Relaxed structures: Pm-3m SrHg(110) on R3m GeTe(11-20)

7 cells of SrHg(110) on 6 of GeTe(11-20), with [2-21] along [2-201]; the film is strained by +3.4% and −2.6% in the plane and −0.3% along its normal. The learned potential PET-MAD placed the film on the substrate, for up to three pairs of terminations. DFT then relaxed up to 6 Å on each side of the interface, with the rest of the substrate held and the rest of the film rigid, and the same atoms of each slab alone.

The interface (66 Ge, 35 Hg, 35 Sr and 66 Te atoms), relaxed in r2SCAN+rVV10:
202
Lattice="0.562 12.0039 0 -12.9585 0 0 0 0 48" pbc="T T F"
Te -8.854 2.761 6.52
Te -4.534 2.761 6.52
Te -0.215 2.761 6.52
Te -8.573 8.762 6.52
Te -4.253 8.762 6.52
Te 0.066 8.762 6.52
Ge -8.939 0.068 6.79
Ge -4.619 0.068 6.79
Ge -0.3 0.068 6.79
Ge -8.658 6.07 6.79
Ge -4.338 6.07 6.79
Ge -0.019 6.07 6.79
Ge -10.879 2.937 8.4
Ge -6.559 2.937 8.4
Ge -2.24 2.937 8.4
Ge -10.598 8.939 8.4
Ge -6.278 8.939 8.4
Ge -1.959 8.939 8.4
Te -10.875 5.783 8.594
Te -6.555 5.783 8.594
Te -2.236 5.783 8.594
Te -10.594 11.785 8.594
Te -6.274 11.785 8.594
Te -1.955 11.785 8.594
Te -8.817 2.795 10.787
Te -4.497 2.795 10.787
Te -0.178 2.795 10.787
Te -8.536 8.796 10.787
Te -4.216 8.796 10.787
Te 0.103 8.796 10.787
Ge -8.726 0.078 10.866
Ge -4.406 0.078 10.866
Ge -0.087 0.078 10.866
Ge -8.445 6.08 10.866
Ge -4.125 6.08 10.866
Ge 0.194 6.08 10.866
Ge -10.677 2.988 12.85
Ge -6.358 2.988 12.85
Ge -2.038 2.988 12.85
Te -10.825 5.795 12.85
Te -6.506 5.795 12.85
Te -2.186 5.795 12.85
Ge -10.396 8.99 12.85
Ge -6.077 8.99 12.85
Ge -1.757 8.99 12.85
Te -10.544 11.797 12.85
Te -6.225 11.797 12.85
Te -1.905 11.797 12.85
Te -8.806 2.794 14.939
Te -4.487 2.794 14.939
Te -0.167 2.794 14.939
Ge -8.377 5.989 14.939
Ge -4.057 5.989 14.939
Ge 0.262 5.989 14.939
Te -8.525 8.796 14.939
Te -4.206 8.796 14.939
Te 0.114 8.796 14.939
Ge -8.096 11.991 14.939
Ge -3.776 11.991 14.939
Ge 0.543 11.991 14.939
Ge -10.677 2.988 17.027
Ge -6.358 2.988 17.027
Ge -2.038 2.988 17.027
Te -10.825 5.795 17.027
Te -6.506 5.795 17.027
Te -2.186 5.795 17.027
Ge -10.396 8.99 17.027
Ge -6.077 8.99 17.027
Ge -1.757 8.99 17.027
Te -10.544 11.797 17.027
Te -6.225 11.797 17.027
Te -1.905 11.797 17.027
Te -8.806 2.794 19.115
Te -4.487 2.794 19.115
Te -0.167 2.794 19.115
Ge -8.377 5.989 19.115
Ge -4.057 5.989 19.115
Ge 0.262 5.989 19.115
Te -8.525 8.796 19.115
Te -4.206 8.796 19.115
Te 0.114 8.796 19.115
Ge -8.096 11.991 19.115
Ge -3.776 11.991 19.115
Ge 0.543 11.991 19.115
Ge -10.677 2.988 21.204
Ge -6.358 2.988 21.204
Ge -2.038 2.988 21.204
Te -10.825 5.795 21.204
Te -6.506 5.795 21.204
Te -2.186 5.795 21.204
Ge -10.396 8.99 21.204
Ge -6.077 8.99 21.204
Ge -1.757 8.99 21.204
Te -10.544 11.797 21.204
Te -6.225 11.797 21.204
Te -1.905 11.797 21.204
Ge -8.449 5.941 23.215
Ge -8.172 11.907 23.23
Te -8.906 2.742 23.334
Ge -4.088 6.011 23.279
Ge 0.166 6.017 23.282
Te -8.536 8.772 23.298
Te -4.21 8.802 23.288
Te 0.137 8.787 23.288
Te -4.509 2.79 23.356
Te -0.192 2.768 23.404
Ge -3.693 11.97 23.394
Ge 0.308 11.96 23.534
Te -2.118 5.857 25.236
Ge -6.551 2.894 25.292
Te -6.57 5.764 25.298
Ge -10.497 8.918 25.3
Ge -6.15 8.926 25.344
Te -6.169 11.757 25.27
Ge -10.77 2.869 25.392
Ge -2.18 3.089 25.432
Ge -1.86 9.07 25.376
Te -10.826 5.707 25.519
Te -10.626 11.689 25.547
Te -1.878 11.848 25.483
Ge -8.573 6.059 27.098
Te -4.785 2.898 27.383
Te -4.224 8.64 27.407
Te -8.607 8.696 27.475
Te 0.038 8.912 27.495
Te -9.009 2.373 27.745
Ge -12.305 11.476 27.702
Ge -7.481 0.028 27.835
Te -0.861 3.481 28.03
Ge -2.146 5.921 28.08
Ge -4.686 6.011 28.146
Ge -5.239 0.624 28.76
Sr -11.569 6.138 28.774
Sr -7.4 4.569 29.649
Sr -9.449 11.601 29.596
Sr -6.021 9.71 29.897
Sr -2.171 8.51 29.958
Sr -0.545 1.153 30.268
Sr -3.709 3.31 30.264
Hg -10.682 3.037 30.473
Hg -8.991 8.055 30.517
Hg -12.09 9.806 30.475
Hg -2.901 11.668 30.551
Hg -7.136 1.373 30.673
Hg -1.187 5.416 30.839
Hg -4.946 6.559 30.809
Hg -9.756 5.661 32.206
Hg -7.625 10.895 32.74
Hg -5.999 4 32.833
Hg -4.084 9.092 32.795
Hg -0.333 7.495 32.862
Hg -2.361 2.222 33.039
Hg -11.755 0.545 33.07
Sr -5.296 0.56 33.08
Sr -8.919 2.318 33.115
Sr -12.458 3.944 33.094
Sr -6.976 7.384 33.091
Sr -10.462 9.163 33.105
Sr -1.152 10.806 33.109
Sr -3.204 5.73 33.272
Hg -7.108 1.408 35.813
Sr -0.629 1.408 35.813
Hg -10.73 3.123 35.813
Sr -4.251 3.123 35.813
Sr -7.873 4.838 35.813
Hg -1.394 4.838 35.813
Sr -11.495 6.552 35.813
Hg -5.016 6.552 35.813
Hg -8.638 8.267 35.813
Sr -2.159 8.267 35.813
Hg -12.26 9.982 35.813
Sr -5.781 9.982 35.813
Sr -9.403 11.697 35.813
Hg -2.924 11.697 35.813
Sr -5.294 0.55 38.553
Sr -8.916 2.265 38.553
Sr -12.538 3.98 38.553
Sr -3.202 5.694 38.553
Sr -6.824 7.409 38.553
Sr -10.446 9.124 38.553
Sr -1.11 10.839 38.553
Hg -11.774 0.553 38.666
Hg -2.437 2.268 38.666
Hg -6.059 3.983 38.666
Hg -9.681 5.697 38.666
Hg -0.345 7.412 38.666
Hg -3.967 9.127 38.666
Hg -7.589 10.842 38.666
Hg -7.111 1.406 41.209
Hg -10.733 3.12 41.209
Hg -1.397 4.835 41.209
Hg -5.019 6.55 41.209
Hg -8.641 8.265 41.209
Hg -12.263 9.98 41.209
Hg -2.927 11.695 41.209
Sr -0.63 1.408 41.425
Sr -4.252 3.123 41.425
Sr -7.874 4.838 41.425
Sr -11.496 6.553 41.425
Sr -2.16 8.268 41.425
Sr -5.782 9.983 41.425
Sr -9.404 11.697 41.425

The strained slab of Pm-3m SrHg(110) alone (35 Hg and 35 Sr atoms), relaxed in r2SCAN+rVV10:
70
Lattice="0.562 12.0039 0 -12.9585 0 0 0 0 25.6" pbc="T T F"
Sr -0.655 1.433 7.225
Sr -4.275 3.154 7.223
Sr -7.9 4.863 7.223
Sr -11.521 6.583 7.223
Sr -2.185 8.293 7.223
Sr -5.807 10.008 7.223
Sr -9.429 11.725 7.223
Hg -7.13 1.433 7.468
Hg -10.76 3.152 7.468
Hg -1.415 4.862 7.47
Hg -5.044 6.58 7.471
Hg -8.663 8.294 7.471
Hg -12.286 10.009 7.47
Hg -2.952 11.725 7.468
Hg -11.802 0.578 9.953
Hg -2.466 2.295 9.952
Hg -6.087 4.009 9.951
Hg -9.71 5.724 9.951
Hg -0.372 7.438 9.952
Hg -3.996 9.151 9.951
Hg -7.617 10.868 9.952
Sr -5.321 0.577 10.083
Sr -8.944 2.292 10.081
Sr -12.564 4.006 10.085
Sr -3.228 5.72 10.084
Sr -6.852 7.435 10.085
Sr -10.474 9.153 10.084
Sr -1.139 10.866 10.083
Hg -7.136 1.434 12.809
Sr -0.657 1.434 12.809
Hg -10.758 3.149 12.809
Sr -4.279 3.149 12.809
Sr -7.901 4.864 12.809
Hg -1.422 4.864 12.809
Sr -11.523 6.578 12.809
Hg -5.044 6.578 12.809
Hg -8.666 8.293 12.809
Sr -2.187 8.293 12.809
Hg -12.288 10.008 12.809
Sr -5.809 10.008 12.809
Sr -9.431 11.723 12.809
Hg -2.952 11.723 12.809
Sr -5.322 0.576 15.548
Sr -8.944 2.291 15.548
Sr -12.566 4.006 15.548
Sr -3.23 5.72 15.548
Sr -6.852 7.435 15.548
Sr -10.474 9.15 15.548
Sr -1.138 10.865 15.548
Hg -11.801 0.579 15.661
Hg -2.465 2.294 15.661
Hg -6.087 4.009 15.661
Hg -9.709 5.723 15.661
Hg -0.373 7.438 15.661
Hg -3.995 9.153 15.661
Hg -7.617 10.868 15.661
Hg -7.138 1.431 18.204
Hg -10.76 3.146 18.204
Hg -1.424 4.861 18.204
Hg -5.046 6.576 18.204
Hg -8.668 8.291 18.204
Hg -12.29 10.006 18.204
Hg -2.954 11.721 18.204
Sr -0.658 1.434 18.42
Sr -4.28 3.149 18.42
Sr -7.902 4.864 18.42
Sr -11.524 6.579 18.42
Sr -2.188 8.294 18.42
Sr -5.81 10.008 18.42
Sr -9.432 11.723 18.42
